Relaxed surfaces of LaNi5 (P6/mmm)

Miller indices refer to the conventional cell with roughly a = 5.0 Å, c = 4.0 Å. A slab's termination, or an adsorbate's site, needn't be the most stable one. Unless it was free, the lattice is the bulk crystal's, which may come from another functional.

A (11-21) slab (4 La and 20 Ni atoms, net moment 7.2 μB), relaxed in RPBE with the first 12 atoms held:
24
Lattice="6.4593 0 0 0.529 6.4376 0 0 0 23.129" pbc="T T F"
Ni 4.459 0.095 6.649
La 2.499 2.302 6.574
Ni 0.46 4.437 6.649
Ni 5.719 2.28 6.667
Ni 2.741 5.513 6.667
Ni 0.27 0.249 7.599
Ni 2.506 0.325 8.71
Ni 4.747 1.398 8.71
Ni 0.529 2.471 8.71
Ni 1.782 4.617 8.71
La 5.012 4.617 8.71
Ni 2.77 2.552 9.78
La 0.538 0.495 10.83
Ni 3.755 0.5 10.844
Ni 0.806 3.702 10.844
Ni 4.946 2.644 10.893
Ni 3.04 4.713 10.893
Ni 5.25 4.837 11.973
Ni 5.07 0.637 12.927
Ni 6.348 2.797 12.888
Ni 1.05 5.001 12.927
Ni 3.308 6.098 12.888
La 3.058 2.817 13.122
Ni 0.873 0.804 13.777

A (11-21) slab (4 La and 20 Ni atoms, net moment 7.2 μB), relaxed in RPBE with the first 12 atoms held:
24
Lattice="6.4593 0 0 0.529 6.4376 0 0 0 23.129" pbc="T T F"
Ni 0.879 0.81 6.848
La 3.068 2.827 7.556
Ni 5.075 0.633 7.691
Ni 6.345 2.805 7.738
Ni 1.047 5.006 7.691
Ni 3.315 6.094 7.738
Ni 5.276 4.86 8.71
La 0.529 0.487 9.78
Ni 3.759 0.487 9.78
Ni 5.012 2.633 9.78
Ni 0.794 3.706 9.78
Ni 3.035 4.779 9.78
Ni 2.785 2.565 10.841
Ni 4.748 1.402 11.915
Ni 1.786 4.617 11.915
La 5.012 4.617 11.886
Ni 2.51 0.392 11.963
Ni 0.596 2.469 11.963
Ni 0.267 0.246 13.035
Ni 4.447 0.091 13.963
Ni 5.713 2.276 13.959
Ni 0.455 4.424 13.963
Ni 2.736 5.507 13.959
La 2.523 2.324 14.091

A (11-21) slab with H2O added as an adsorbate (2 H, 4 La, 20 Ni and 1 O atoms, net moment 7.3 μB), relaxed in RPBE with the first 12 atoms held:
27
Lattice="6.4593 0 0 0.529 6.4376 0 0 0 23.129" pbc="T T F"
Ni 4.459 0.095 6.649
La 2.499 2.302 6.574
Ni 0.46 4.437 6.649
Ni 5.719 2.28 6.667
Ni 2.741 5.513 6.667
Ni 0.27 0.249 7.599
Ni 2.506 0.325 8.71
Ni 4.747 1.398 8.71
Ni 0.529 2.471 8.71
Ni 1.782 4.617 8.71
La 5.012 4.617 8.71
Ni 2.77 2.552 9.78
La 0.543 0.501 10.829
Ni 3.755 0.491 10.834
Ni 0.797 3.701 10.837
Ni 4.929 2.641 10.913
Ni 3.036 4.696 10.91
Ni 5.253 4.841 11.97
Ni 5.064 0.649 12.916
Ni 6.363 2.791 12.882
Ni 1.056 4.996 12.921
Ni 3.298 6.119 12.875
La 3.066 2.826 13.243
Ni 0.857 0.79 13.787
H 5.124 3.963 15.209
H 3.931 4.923 15.31
O 4.167 3.978 15.422

A (11-21) slab with H2O added as an adsorbate (2 H, 4 La, 20 Ni and 1 O atoms, net moment 7.3 μB), relaxed in RPBE with the first 12 atoms held:
27
Lattice="6.4593 0 0 0.529 6.4376 0 0 0 23.129" pbc="T T F"
Ni 0.879 0.81 6.848
La 3.068 2.827 7.556
Ni 5.075 0.633 7.691
Ni 6.345 2.805 7.738
Ni 1.047 5.006 7.691
Ni 3.315 6.094 7.738
Ni 5.276 4.86 8.71
La 0.529 0.487 9.78
Ni 3.759 0.487 9.78
Ni 5.012 2.633 9.78
Ni 0.794 3.706 9.78
Ni 3.035 4.779 9.78
Ni 2.789 2.569 10.836
Ni 4.754 1.4 11.908
Ni 1.785 4.623 11.908
La 5.007 4.611 11.885
Ni 2.51 0.418 11.98
Ni 0.623 2.467 11.981
Ni 0.269 0.247 13.039
Ni 5.696 2.286 13.946
Ni 2.747 5.487 13.944
Ni 4.444 0.092 13.956
Ni 0.457 4.421 13.958
La 2.528 2.328 14.211
H 1.507 0.344 16.296
H 0.474 1.475 16.315
O 1.428 1.306 16.47

A (11-21) slab with NH3 added as an adsorbate (3 H, 4 La, 1 N and 20 Ni atoms, net moment 7.2 μB), relaxed in RPBE with the first 12 atoms held:
28
Lattice="6.4593 0 0 0.529 6.4376 0 0 0 23.129" pbc="T T F"
Ni 4.459 0.095 6.649
La 2.499 2.302 6.574
Ni 0.46 4.437 6.649
Ni 5.719 2.28 6.667
Ni 2.741 5.513 6.667
Ni 0.27 0.249 7.599
Ni 2.506 0.325 8.71
Ni 4.747 1.398 8.71
Ni 0.529 2.471 8.71
Ni 1.782 4.617 8.71
La 5.012 4.617 8.71
Ni 2.77 2.552 9.78
La 0.543 0.5 10.829
Ni 3.754 0.491 10.838
Ni 0.797 3.701 10.839
Ni 4.934 2.639 10.907
Ni 3.034 4.701 10.907
Ni 5.249 4.836 11.97
Ni 5.072 0.635 12.921
Ni 6.358 2.792 12.884
Ni 1.047 5.003 12.923
Ni 3.302 6.109 12.883
La 3.063 2.821 13.221
Ni 0.862 0.794 13.784
H 4.894 4.318 15.272
N 4.071 3.807 15.614
H 3.469 4.501 16.065
H 4.403 3.162 16.335

A (11-21) slab with NH3 added as an adsorbate (3 H, 4 La, 1 N and 20 Ni atoms, net moment 7.2 μB), relaxed in RPBE with the first 12 atoms held:
28
Lattice="6.4593 0 0 0.529 6.4376 0 0 0 23.129" pbc="T T F"
Ni 0.879 0.81 6.848
La 3.068 2.827 7.556
Ni 5.075 0.633 7.691
Ni 6.345 2.805 7.738
Ni 1.047 5.006 7.691
Ni 3.315 6.094 7.738
Ni 5.276 4.86 8.71
La 0.529 0.487 9.78
Ni 3.759 0.487 9.78
Ni 5.012 2.633 9.78
Ni 0.794 3.706 9.78
Ni 3.035 4.779 9.78
Ni 2.786 2.567 10.834
Ni 4.753 1.402 11.912
Ni 1.785 4.623 11.912
La 5.008 4.614 11.884
Ni 2.513 0.41 11.973
Ni 0.613 2.471 11.973
Ni 0.276 0.254 13.04
Ni 4.458 0.077 13.962
Ni 5.702 2.285 13.952
Ni 0.441 4.438 13.962
Ni 2.744 5.496 13.95
La 2.534 2.335 14.177
H 0.882 0.79 16.322
N 1.575 1.471 16.655
H 1.064 2.156 17.218
H 2.208 0.963 17.277
